Relaxed structures from a DFT study of Mn on Ti's site in TiO2 (I41/amd)

They can include metastable forms and reference structures, such as a clean host or a free molecule. Learned potentials proposed many of the starting structures, and made any amorphous part.

A periodic cell (MnO108Ti53, charge -1, net moment 4 μB), relaxed in DD-r2SCAN (16.6% exact exchange):
162
Lattice="-3.7584 7.5168 9.5413 -7.5168 3.7584 -9.5413 -13.1544 -1.8792 4.7706" pbc="T T T"
Ti -9.396 3.743 -7.168
O -11.274 3.747 -6.756
O -7.516 3.765 -6.751
O -13.152 3.742 -5.183
O -9.392 3.74 -5.191
Ti -15.032 3.756 -4.77
Ti -11.271 3.752 -4.774
Ti -7.519 3.757 -4.776
O -18.793 1.877 -4.37
O -15.019 1.876 -4.357
O -11.265 1.862 -4.365
O -7.514 1.875 -4.362
O -3.753 1.885 -4.362
O -11.272 5.612 -4.386
O -7.523 5.631 -4.362
O -11.273 3.737 -2.812
O -18.796 3.755 -2.801
O -15.052 3.757 -2.798
O -7.512 3.754 -2.801
O -11.276 7.437 -2.802
Ti -18.794 1.865 -2.398
Ti -15.032 1.876 -2.386
Ti -11.276 1.879 -2.391
Ti -7.517 1.875 -2.387
Ti -3.761 1.881 -2.385
Ti -15.04 5.635 -2.385
Ti -11.275 5.638 -2.384
Ti -7.513 5.633 -2.385
O -16.917 1.871 -1.98
O -13.156 1.888 -1.981
O -9.395 1.875 -1.975
O -5.643 1.887 -1.969
O -16.923 5.632 -1.972
O -13.166 5.614 -1.975
O -9.386 5.614 -1.971
O -11.277 9.396 -0.485
O -18.794 1.876 -0.417
O -15.039 1.895 -0.415
O -11.275 1.897 -0.415
O -7.52 1.883 -0.409
O -3.765 1.873 -0.407
O -18.798 5.633 -0.41
O -11.275 5.637 -0.411
O -7.511 5.643 -0.407
O -15.043 5.65 -0.411
Ti -16.918 1.883 -0.005
Ti -13.157 1.889 -0.002
Ti -9.401 1.886 0
Ti -5.643 1.883 0.006
Ti -1.883 1.881 0.001
Ti -20.678 5.637 0.005
Ti -16.921 5.641 0.001
Ti -13.159 5.644 -0.006
Ti -9.397 5.643 -0.004
Ti -5.637 5.639 0.007
Ti -13.165 9.398 -0.049
O -13.159 0.028 0.387
O -9.409 0.008 0.412
O -5.655 0.004 0.416
O -1.877 0 0.4
O -16.917 3.761 0.411
O -13.161 3.775 0.404
O -9.392 3.763 0.412
O -5.635 3.759 0.418
O -16.931 7.516 0.416
O -13.155 7.524 0.399
O -9.396 7.52 0.402
O -16.922 1.883 1.971
O -13.153 1.905 1.961
O -9.391 1.888 1.974
O -5.631 1.882 1.981
O -1.89 1.877 1.974
O -20.649 5.627 1.972
O -16.91 5.636 1.976
O -13.156 5.648 1.968
O -9.389 5.643 1.972
O -5.645 5.636 1.982
O -16.923 9.397 1.982
O -13.139 9.397 1.965
O -9.41 9.397 1.967
Ti -13.156 0.001 2.388
Ti -9.395 0.005 2.386
Ti -5.636 -0.002 2.387
Ti -16.91 3.758 2.388
Ti -13.152 3.764 2.38
Ti -9.39 3.766 2.387
Ti -5.624 3.759 2.399
Ti -20.673 7.516 2.386
Ti -16.913 7.517 2.392
Ti -13.152 7.527 2.375
Ti -9.391 7.53 2.378
O -15.045 0.029 2.801
O -11.268 0.029 2.8
O -7.516 0.017 2.799
O -18.788 3.752 2.802
O -15.034 3.763 2.799
O -11.273 3.772 2.796
O -7.515 3.761 2.803
O -3.76 3.772 2.805
O -22.473 7.517 2.804
O -18.772 7.513 2.814
O -15.027 7.524 2.794
O -11.272 7.515 2.793
O -7.515 7.527 2.798
O -13.156 0.007 4.363
O -9.393 -0.009 4.363
O -16.91 3.755 4.363
O -13.153 3.753 4.359
O -9.397 3.753 4.361
O -5.637 3.758 4.372
O -20.647 7.513 4.387
O -16.897 7.506 4.366
O -13.147 7.509 4.355
O -9.396 7.521 4.356
Ti -22.545 7.517 4.721
Ti -11.276 0 4.768
Ti -15.031 3.758 4.776
Ti -11.277 3.759 4.771
Ti -7.517 3.759 4.775
Ti -3.759 3.752 4.822
Ti -18.787 7.512 4.776
Ti -15.029 7.511 4.771
Ti -11.276 7.513 4.766
Ti -7.52 7.52 4.771
O -15.038 1.879 5.187
O -11.271 1.879 5.182
O -7.509 1.875 5.179
O -18.775 5.633 5.192
O -15.027 5.63 5.188
O -11.271 5.635 5.184
O -7.525 5.639 5.18
O -3.76 5.638 5.259
O -15.032 3.754 6.75
O -11.29 3.755 6.747
O -7.546 3.75 6.742
O -15.042 7.509 6.749
O -11.281 7.516 6.744
O -7.546 7.527 6.742
O -18.781 7.515 6.757
Ti -15.048 1.873 7.165
Ti -11.284 1.872 7.156
Ti -18.777 5.636 7.17
Ti -15.045 5.634 7.168
Ti -11.281 5.635 7.163
Ti -7.518 5.639 7.155
Mn -3.76 5.638 7.158
O -13.161 1.871 7.571
O -16.915 5.621 7.578
O -13.165 5.638 7.575
O -9.423 5.635 7.581
O -5.719 5.639 7.572
O -15.038 1.878 9.141
O -18.793 5.635 9.142
O -15.042 5.638 9.144
O -11.293 5.643 9.138
O -7.545 5.641 9.155
Ti -13.162 5.641 9.549
Ti -9.406 5.639 9.545
Ti -16.916 5.647 9.593
O -13.155 3.758 9.954
O -13.132 5.648 11.518
O -16.915 5.72 11.512

A periodic cell (MnO108Ti53, charge -2, net moment 5 μB), relaxed in DD-r2SCAN (16.6% exact exchange):
162
Lattice="-3.7584 7.5168 9.5413 -7.5168 3.7584 -9.5413 -13.1544 -1.8792 4.7706" pbc="T T T"
Ti -9.399 3.742 -7.157
O -11.281 3.776 -6.758
O -7.511 3.754 -6.747
O -13.163 3.739 -5.188
O -9.39 3.74 -5.186
Ti -15.039 3.763 -4.77
Ti -11.278 3.773 -4.781
Ti -7.518 3.761 -4.775
O -15.015 1.887 -4.353
O -11.267 1.862 -4.37
O -7.507 1.876 -4.362
O -3.754 1.883 -4.361
O -11.277 5.592 -4.41
O -7.519 5.633 -4.36
O -18.765 1.886 -4.344
O -11.275 7.428 -2.875
O -11.274 3.739 -2.815
O -18.803 3.764 -2.793
O -15.047 3.764 -2.796
O -7.513 3.755 -2.799
Ti -18.785 1.87 -2.383
Ti -15.029 1.885 -2.386
Ti -11.272 1.89 -2.403
Ti -7.516 1.876 -2.39
Ti -3.755 1.875 -2.385
Ti -15.034 5.643 -2.38
Ti -7.517 5.637 -2.385
Ti -11.276 5.66 -2.42
O -16.911 1.898 -1.969
O -13.154 1.884 -1.991
O -9.392 1.877 -1.983
O -5.64 1.881 -1.975
O -16.919 5.635 -1.966
O -13.162 5.625 -1.974
O -9.389 5.622 -1.974
O -18.789 1.884 -0.404
O -15.036 1.907 -0.414
O -11.267 1.909 -0.424
O -7.52 1.882 -0.416
O -3.763 1.874 -0.409
O -18.798 5.632 -0.407
O -15.04 5.647 -0.408
O -7.513 5.64 -0.41
O -11.273 5.664 -0.416
O -11.275 9.395 -0.203
Ti -16.91 1.882 0.002
Ti -13.15 1.874 -0.009
Ti -9.401 1.882 -0.004
Ti -5.641 1.876 -0.001
Ti -20.678 5.647 0.004
Ti -16.916 5.642 0.005
Ti -13.147 5.641 -0.001
Ti -9.406 5.644 -0.003
Ti -5.64 5.638 0.005
Ti -13.123 9.392 0.006
Ti -9.435 9.395 0.006
O -9.406 0.006 0.408
O -5.666 0.001 0.415
O -1.907 0.003 0.42
O -13.15 0.051 0.357
O -16.916 3.761 0.417
O -13.151 3.784 0.407
O -9.391 3.764 0.408
O -5.643 3.755 0.404
O -16.943 7.508 0.424
O -13.181 7.514 0.427
O -9.364 7.511 0.427
O -16.915 1.881 1.976
O -13.154 1.904 1.956
O -9.394 1.884 1.967
O -5.657 1.877 1.97
O -1.853 1.877 1.971
O -20.656 5.63 1.975
O -16.911 5.633 1.984
O -13.142 5.64 1.982
O -9.412 5.633 1.977
O -5.634 5.631 1.977
O -16.918 9.395 1.992
O -13.18 9.397 2.016
O -9.361 9.396 2.019
Ti -13.154 -0.017 2.348
Ti -9.402 0 2.381
Ti -5.644 -0.006 2.386
Ti -16.91 3.757 2.391
Ti -13.151 3.755 2.377
Ti -9.391 3.763 2.384
Ti -5.629 3.751 2.384
Ti -20.694 7.517 2.421
Ti -16.924 7.513 2.404
Ti -13.159 7.517 2.391
Ti -9.383 7.523 2.391
O -15.04 0.016 2.794
O -11.271 0.022 2.797
O -7.523 0.012 2.797
O -3.759 3.723 2.753
O -18.789 3.754 2.8
O -15.032 3.763 2.797
O -11.273 3.756 2.8
O -7.523 3.768 2.794
O -18.773 7.515 2.816
O -15.03 7.505 2.799
O -11.269 7.526 2.799
O -7.515 7.49 2.801
O -22.463 7.515 2.876
O -5.645 3.73 4.345
O -13.153 -0.022 4.354
O -9.397 -0.003 4.36
O -16.91 3.748 4.363
O -13.151 3.753 4.362
O -9.394 3.757 4.361
O -20.626 7.518 4.411
O -16.896 7.508 4.371
O -13.145 7.505 4.366
O -9.39 7.508 4.369
Ti -15.025 -0.007 4.768
Ti -11.284 -0.002 4.769
Ti -15.03 3.758 4.776
Ti -11.277 3.759 4.771
Ti -7.515 3.767 4.773
Ti -3.758 3.797 4.766
Ti -18.807 7.519 4.782
Ti -15.037 7.52 4.771
Ti -11.275 7.512 4.766
Ti -7.511 7.507 4.774
O -3.758 5.637 4.974
O -15.026 1.872 5.173
O -11.274 1.877 5.181
O -7.514 1.879 5.182
O -18.774 5.631 5.187
O -15.022 5.628 5.177
O -11.27 5.634 5.18
O -7.495 5.636 5.188
O -15.043 3.751 6.743
O -11.273 3.756 6.743
O -7.54 3.753 6.746
O -15.023 7.513 6.744
O -11.28 7.515 6.745
O -7.534 7.522 6.748
O -18.81 7.522 6.759
Ti -15.04 1.866 7.151
Ti -11.281 1.874 7.159
Ti -18.777 5.64 7.158
Ti -15.034 5.641 7.151
Ti -11.273 5.634 7.166
Ti -7.5 5.637 7.194
Mn -3.761 5.64 7.156
O -16.914 5.662 7.526
O -13.151 1.894 7.566
O -13.158 5.624 7.56
O -9.422 5.637 7.587
O -5.731 5.635 7.647
O -15.028 1.847 9.115
O -11.302 5.634 9.135
O -18.795 5.665 9.122
O -15.032 5.663 9.115
O -7.569 5.633 9.185
Ti -16.909 5.606 9.536
Ti -13.158 5.63 9.543
Ti -9.392 5.632 9.551
O -13.181 3.755 9.958
O -16.911 5.73 11.437
O -13.143 5.645 11.516

A periodic cell (MnO108Ti53, net moment 3 μB), relaxed in r2SCAN:
162
Lattice="-3.7774 7.5549 9.5809 -7.5549 3.7774 -9.5809 -13.221 -1.8887 4.7904" pbc="T T T"
Ti -9.447 3.773 -7.191
O -11.33 3.77 -6.77
O -7.56 3.783 -6.777
O -13.214 3.782 -5.195
O -9.447 3.781 -5.197
Ti -15.105 3.772 -4.79
Ti -11.33 3.779 -4.77
Ti -7.559 3.777 -4.792
O -18.893 1.887 -4.392
O -15.114 1.881 -4.385
O -11.333 1.894 -4.375
O -7.56 1.888 -4.381
O -3.779 1.891 -4.382
O -11.329 5.689 -4.351
O -7.552 5.663 -4.383
O -18.885 3.773 -2.805
O -15.11 3.77 -2.805
O -11.336 3.782 -2.795
O -7.557 3.777 -2.805
O -11.334 7.58 -2.747
Ti -18.89 1.882 -2.403
Ti -15.107 1.878 -2.394
Ti -11.338 1.894 -2.386
Ti -7.556 1.887 -2.393
Ti -3.778 1.889 -2.395
Ti -15.109 5.659 -2.397
Ti -11.333 5.69 -2.368
Ti -7.553 5.663 -2.395
O -17.001 1.879 -1.989
O -13.224 1.886 -1.976
O -9.447 1.891 -1.98
O -5.669 1.893 -1.983
O -17 5.665 -1.989
O -13.226 5.663 -1.981
O -9.44 5.664 -1.979
O -11.334 9.443 -0.499
O -18.89 1.881 -0.415
O -15.111 1.874 -0.406
O -11.338 1.876 -0.4
O -7.555 1.888 -0.405
O -3.781 1.89 -0.407
O -18.887 5.667 -0.411
O -15.113 5.659 -0.408
O -11.335 5.658 -0.399
O -7.552 5.662 -0.406
Ti -17.004 1.891 -0.003
Ti -13.227 1.885 0.019
Ti -9.447 1.892 0.003
Ti -5.669 1.894 0.004
Ti -1.898 1.894 0.005
Ti -20.779 5.661 -0.001
Ti -17.002 5.669 -0.001
Ti -13.23 5.668 0.005
Ti -9.439 5.668 0.002
Ti -13.219 9.448 -0.031
O -13.224 -0.027 0.441
O -9.437 0.002 0.41
O -5.652 0 0.408
O -1.88 0.001 0.403
O -16.998 3.777 0.407
O -13.224 3.766 0.412
O -9.445 3.777 0.412
O -5.659 3.78 0.417
O -16.986 7.56 0.401
O -13.216 7.555 0.398
O -9.452 7.556 0.399
O -17.004 1.891 1.984
O -13.223 1.882 1.996
O -9.443 1.89 1.99
O -5.656 1.891 1.99
O -1.908 1.89 1.99
O -20.774 5.662 1.98
O -17.001 5.669 1.981
O -13.231 5.666 1.983
O -9.436 5.67 1.987
O -5.673 5.67 1.988
O -16.996 9.446 1.978
O -13.206 9.443 1.961
O -9.471 9.444 1.96
Ti -13.221 -0.029 2.424
Ti -9.437 -0.001 2.398
Ti -5.656 -0.004 2.395
Ti -16.998 3.778 2.394
Ti -13.222 3.766 2.398
Ti -9.441 3.777 2.398
Ti -5.66 3.779 2.404
Ti -20.8 7.555 2.37
Ti -17.004 7.56 2.388
Ti -13.225 7.555 2.386
Ti -9.447 7.559 2.388
O -22.69 7.556 2.749
O -15.116 0.006 2.812
O -11.327 0.004 2.811
O -7.548 0 2.806
O -18.887 3.779 2.806
O -15.112 3.779 2.807
O -11.333 3.784 2.804
O -7.551 3.775 2.807
O -3.778 3.804 2.831
O -18.892 7.558 2.796
O -15.112 7.565 2.804
O -11.337 7.55 2.802
O -7.557 7.574 2.802
O -13.222 0.005 4.393
O -9.438 -0.003 4.384
O -16.999 3.781 4.382
O -13.222 3.775 4.383
O -9.445 3.773 4.381
O -5.664 3.783 4.393
O -20.8 7.551 4.353
O -17.005 7.555 4.377
O -13.225 7.557 4.378
O -9.448 7.561 4.375
Ti -11.326 0 4.791
Ti -18.887 3.781 4.794
Ti -15.112 3.781 4.795
Ti -11.334 3.779 4.791
Ti -7.555 3.771 4.791
Ti -3.779 3.781 4.827
Ti -22.668 7.556 4.755
Ti -18.889 7.552 4.772
Ti -15.111 7.555 4.791
Ti -11.337 7.557 4.787
Ti -7.561 7.564 4.787
O -15.116 1.893 5.207
O -11.329 1.889 5.201
O -7.552 1.883 5.198
O -18.892 5.669 5.199
O -15.113 5.67 5.204
O -11.33 5.667 5.199
O -7.56 5.667 5.189
O -3.777 5.667 5.291
O -15.106 3.781 6.78
O -11.339 3.778 6.778
O -7.559 3.772 6.771
O -18.88 7.552 6.772
O -15.12 7.556 6.778
O -11.334 7.556 6.775
O -7.562 7.56 6.77
Ti -15.114 1.891 7.194
Ti -11.332 1.886 7.184
Ti -18.883 5.668 7.193
Ti -15.111 5.669 7.196
Ti -11.321 5.666 7.184
Ti -7.526 5.665 7.158
Mn -3.778 5.666 7.186
O -5.641 5.668 7.538
O -13.225 1.88 7.595
O -16.999 5.65 7.621
O -13.222 5.676 7.6
O -9.437 5.668 7.586
O -7.529 5.669 9.141
O -15.111 1.896 9.183
O -18.889 5.657 9.179
O -15.11 5.661 9.184
O -11.321 5.669 9.17
Ti -17.003 5.664 9.613
Ti -13.223 5.675 9.577
Ti -9.44 5.672 9.563
O -13.213 3.779 9.981
O -17.001 5.641 11.625
O -13.218 5.671 11.563

A periodic cell (MnO108Ti53, charge -1, net moment 4 μB), relaxed in r2SCAN:
162
Lattice="-3.7774 7.5549 9.5809 -7.5549 3.7774 -9.5809 -13.221 -1.8887 4.7904" pbc="T T T"
Ti -9.443 3.761 -7.198
O -11.331 3.765 -6.786
O -7.555 3.786 -6.782
O -13.218 3.762 -5.2
O -9.441 3.76 -5.207
Ti -15.108 3.775 -4.79
Ti -11.329 3.772 -4.791
Ti -7.558 3.777 -4.796
O -18.888 1.887 -4.392
O -15.095 1.885 -4.379
O -11.322 1.873 -4.386
O -7.552 1.885 -4.383
O -3.772 1.894 -4.383
O -11.329 5.645 -4.404
O -7.56 5.66 -4.383
O -18.89 3.774 -2.809
O -15.128 3.775 -2.806
O -11.33 3.758 -2.819
O -7.551 3.773 -2.809
O -11.334 7.487 -2.805
Ti -18.889 1.874 -2.408
Ti -15.107 1.884 -2.396
Ti -11.334 1.89 -2.399
Ti -7.555 1.884 -2.396
Ti -3.78 1.89 -2.394
Ti -15.115 5.663 -2.395
Ti -11.332 5.672 -2.391
Ti -7.551 5.661 -2.394
O -17.002 1.879 -1.992
O -13.223 1.897 -1.991
O -9.443 1.885 -1.986
O -5.671 1.897 -1.981
O -13.232 5.645 -1.986
O -9.434 5.645 -1.982
O -17.008 5.662 -1.985
O -11.334 9.444 -0.49
O -18.889 1.885 -0.415
O -15.114 1.902 -0.413
O -11.333 1.904 -0.411
O -7.558 1.892 -0.407
O -3.784 1.882 -0.406
O -18.892 5.662 -0.409
O -15.119 5.677 -0.409
O -11.333 5.666 -0.407
O -7.55 5.67 -0.406
Ti -17.004 1.893 -0.005
Ti -13.224 1.897 0.001
Ti -9.449 1.895 0.001
Ti -5.671 1.893 0.006
Ti -1.893 1.892 0.002
Ti -20.783 5.666 0.004
Ti -17.006 5.67 0.001
Ti -13.226 5.673 -0.005
Ti -9.445 5.672 -0.003
Ti -5.666 5.668 0.007
Ti -13.233 9.446 -0.049
O -13.226 0.023 0.39
O -9.455 0.008 0.411
O -5.681 0.004 0.414
O -1.886 0 0.399
O -17.002 3.779 0.408
O -13.228 3.792 0.403
O -9.44 3.782 0.41
O -5.663 3.778 0.417
O -17.014 7.555 0.413
O -13.222 7.562 0.397
O -9.443 7.558 0.4
O -17.008 1.893 1.982
O -13.219 1.912 1.975
O -9.44 1.897 1.986
O -5.658 1.892 1.993
O -1.902 1.887 1.986
O -20.756 5.656 1.984
O -16.996 5.665 1.987
O -13.224 5.675 1.979
O -9.436 5.672 1.984
O -5.676 5.665 1.993
O -17.008 9.444 1.992
O -13.202 9.445 1.975
O -9.463 9.444 1.977
Ti -13.223 -0.006 2.4
Ti -9.442 0.004 2.397
Ti -5.662 -0.003 2.397
Ti -16.995 3.777 2.398
Ti -13.219 3.779 2.39
Ti -9.437 3.785 2.397
Ti -5.652 3.778 2.409
Ti -20.783 7.554 2.393
Ti -17 7.555 2.4
Ti -13.219 7.564 2.385
Ti -9.439 7.567 2.388
O -15.121 0.026 2.809
O -11.326 0.026 2.809
O -7.553 0.017 2.807
O -18.884 3.773 2.81
O -15.11 3.782 2.807
O -11.33 3.792 2.804
O -7.553 3.779 2.81
O -3.779 3.796 2.815
O -22.599 7.555 2.806
O -18.869 7.552 2.82
O -15.104 7.564 2.802
O -11.33 7.551 2.801
O -7.554 7.567 2.806
O -13.223 0.006 4.387
O -9.44 -0.009 4.385
O -16.996 3.774 4.384
O -13.22 3.772 4.38
O -9.445 3.771 4.382
O -5.665 3.777 4.393
O -16.984 7.544 4.387
O -13.215 7.547 4.377
O -20.756 7.55 4.405
O -9.444 7.559 4.377
Ti -22.659 7.555 4.74
Ti -11.334 0 4.788
Ti -15.108 3.778 4.796
Ti -11.334 3.779 4.791
Ti -7.556 3.778 4.794
Ti -3.779 3.771 4.842
Ti -18.883 7.55 4.792
Ti -15.106 7.55 4.791
Ti -11.334 7.552 4.786
Ti -7.559 7.558 4.79
O -15.115 1.889 5.205
O -11.327 1.889 5.2
O -7.546 1.884 5.197
O -18.871 5.662 5.209
O -15.103 5.659 5.206
O -11.328 5.664 5.202
O -7.562 5.667 5.196
O -3.778 5.667 5.283
O -15.107 3.774 6.781
O -11.348 3.775 6.778
O -7.582 3.77 6.773
O -15.12 7.548 6.78
O -18.876 7.553 6.787
O -11.338 7.554 6.776
O -7.582 7.565 6.773
Ti -15.123 1.883 7.194
Ti -11.341 1.881 7.186
Ti -18.872 5.665 7.199
Ti -15.119 5.663 7.198
Ti -11.335 5.663 7.192
Ti -7.55 5.667 7.182
Mn -3.779 5.667 7.187
O -13.228 1.88 7.599
O -17 5.647 7.607
O -13.231 5.668 7.603
O -9.468 5.664 7.608
O -5.736 5.667 7.594
O -15.113 1.888 9.182
O -18.888 5.662 9.183
O -15.118 5.666 9.185
O -11.348 5.672 9.179
O -7.578 5.67 9.192
Ti -17.002 5.677 9.632
Ti -13.229 5.67 9.588
Ti -9.453 5.668 9.581
O -13.221 3.777 9.99
O -17.001 5.736 11.569
O -13.201 5.676 11.569

A periodic cell (MnO108Ti53, charge -2, net moment 5 μB), relaxed in r2SCAN:
162
Lattice="-3.7774 7.5549 9.5809 -7.5549 3.7774 -9.5809 -13.221 -1.8887 4.7904" pbc="T T T"
Ti -9.448 3.761 -7.186
O -11.337 3.794 -6.787
O -7.55 3.776 -6.777
O -13.227 3.761 -5.204
O -9.439 3.762 -5.202
Ti -15.115 3.782 -4.79
Ti -11.335 3.795 -4.794
Ti -7.557 3.781 -4.795
O -18.861 1.895 -4.366
O -15.093 1.894 -4.376
O -11.325 1.874 -4.391
O -7.546 1.886 -4.383
O -3.773 1.892 -4.382
O -11.334 5.631 -4.423
O -7.556 5.662 -4.382
O -11.333 7.487 -2.868
O -18.896 3.783 -2.801
O -15.121 3.782 -2.804
O -11.332 3.761 -2.821
O -7.552 3.774 -2.807
Ti -18.88 1.879 -2.394
Ti -15.103 1.892 -2.396
Ti -11.33 1.902 -2.411
Ti -7.553 1.885 -2.4
Ti -3.773 1.884 -2.395
Ti -15.108 5.67 -2.391
Ti -11.332 5.697 -2.424
Ti -7.555 5.666 -2.395
O -16.997 1.906 -1.98
O -13.221 1.892 -2
O -9.44 1.887 -1.993
O -5.668 1.891 -1.987
O -17.003 5.665 -1.979
O -13.228 5.656 -1.984
O -9.437 5.654 -1.985
O -18.885 1.892 -0.402
O -15.111 1.91 -0.411
O -11.326 1.913 -0.419
O -7.558 1.89 -0.414
O -3.782 1.884 -0.408
O -18.892 5.66 -0.406
O -15.116 5.673 -0.406
O -11.33 5.69 -0.408
O -7.551 5.667 -0.408
O -11.332 9.442 -0.233
Ti -16.996 1.891 0.001
Ti -13.217 1.881 -0.002
Ti -9.449 1.89 -0.004
Ti -5.669 1.886 -0.001
Ti -20.782 5.677 0.002
Ti -17 5.671 0.005
Ti -13.214 5.668 0.001
Ti -9.455 5.672 -0.002
Ti -5.67 5.667 0.005
Ti -13.191 9.44 0.003
Ti -9.482 9.443 0.002
O -13.217 0.039 0.365
O -9.451 0.005 0.407
O -5.688 0 0.412
O -1.915 0.002 0.419
O -17.001 3.78 0.415
O -13.219 3.798 0.405
O -9.438 3.781 0.407
O -5.67 3.774 0.403
O -17.023 7.548 0.42
O -13.246 7.553 0.424
O -9.413 7.55 0.424
O -17.001 1.89 1.988
O -13.221 1.91 1.97
O -9.443 1.893 1.98
O -5.684 1.886 1.981
O -1.867 1.887 1.984
O -20.764 5.659 1.985
O -16.997 5.662 1.993
O -13.211 5.668 1.993
O -9.458 5.662 1.989
O -5.665 5.661 1.988
O -17.002 9.443 2
O -13.241 9.444 2.024
O -9.417 9.444 2.026
Ti -13.221 -0.028 2.364
Ti -9.448 -0.002 2.392
Ti -5.67 -0.007 2.396
Ti -16.996 3.775 2.401
Ti -13.219 3.769 2.387
Ti -9.439 3.781 2.394
Ti -5.657 3.77 2.394
Ti -20.807 7.554 2.425
Ti -17.013 7.552 2.412
Ti -13.227 7.553 2.4
Ti -9.432 7.56 2.4
O -15.115 0.014 2.804
O -11.328 0.018 2.806
O -7.56 0.011 2.805
O -18.885 3.774 2.808
O -15.109 3.782 2.805
O -11.331 3.776 2.808
O -7.561 3.786 2.801
O -3.778 3.751 2.765
O -15.107 7.546 2.807
O -7.554 7.533 2.808
O -18.871 7.554 2.821
O -11.327 7.562 2.807
O -22.598 7.555 2.869
O -13.22 -0.022 4.382
O -9.444 -0.004 4.382
O -16.996 3.768 4.384
O -13.219 3.771 4.384
O -9.442 3.775 4.382
O -5.673 3.751 4.367
O -16.985 7.547 4.392
O -13.213 7.544 4.387
O -9.438 7.548 4.389
O -20.742 7.556 4.423
Ti -15.101 -0.005 4.79
Ti -11.342 -0.002 4.79
Ti -15.107 3.779 4.796
Ti -11.335 3.779 4.791
Ti -7.554 3.787 4.792
Ti -3.778 3.815 4.789
Ti -7.55 7.546 4.792
Ti -18.905 7.557 4.795
Ti -15.115 7.56 4.791
Ti -11.334 7.552 4.785
O -3.777 5.666 5.024
O -15.103 1.883 5.192
O -11.33 1.887 5.199
O -7.552 1.888 5.2
O -18.872 5.661 5.203
O -15.099 5.658 5.195
O -11.326 5.663 5.198
O -7.533 5.665 5.2
O -15.117 3.772 6.775
O -11.331 3.776 6.774
O -7.574 3.773 6.775
O -18.905 7.559 6.788
O -15.101 7.552 6.775
O -11.337 7.553 6.777
O -7.569 7.56 6.777
Ti -15.116 1.877 7.182
Ti -11.336 1.883 7.188
Ti -18.871 5.67 7.187
Ti -15.108 5.672 7.182
Ti -11.324 5.663 7.195
Ti -7.528 5.665 7.218
Mn -3.78 5.668 7.186
O -13.218 1.903 7.593
O -17 5.685 7.558
O -13.223 5.655 7.589
O -9.465 5.665 7.612
O -5.737 5.665 7.659
O -15.105 1.858 9.158
O -18.89 5.692 9.163
O -15.108 5.691 9.158
O -11.354 5.663 9.177
O -7.595 5.662 9.217
Ti -16.995 5.636 9.578
Ti -13.223 5.659 9.581
Ti -9.436 5.662 9.584
O -13.246 3.775 9.99
O -16.998 5.737 11.503
O -13.212 5.673 11.566
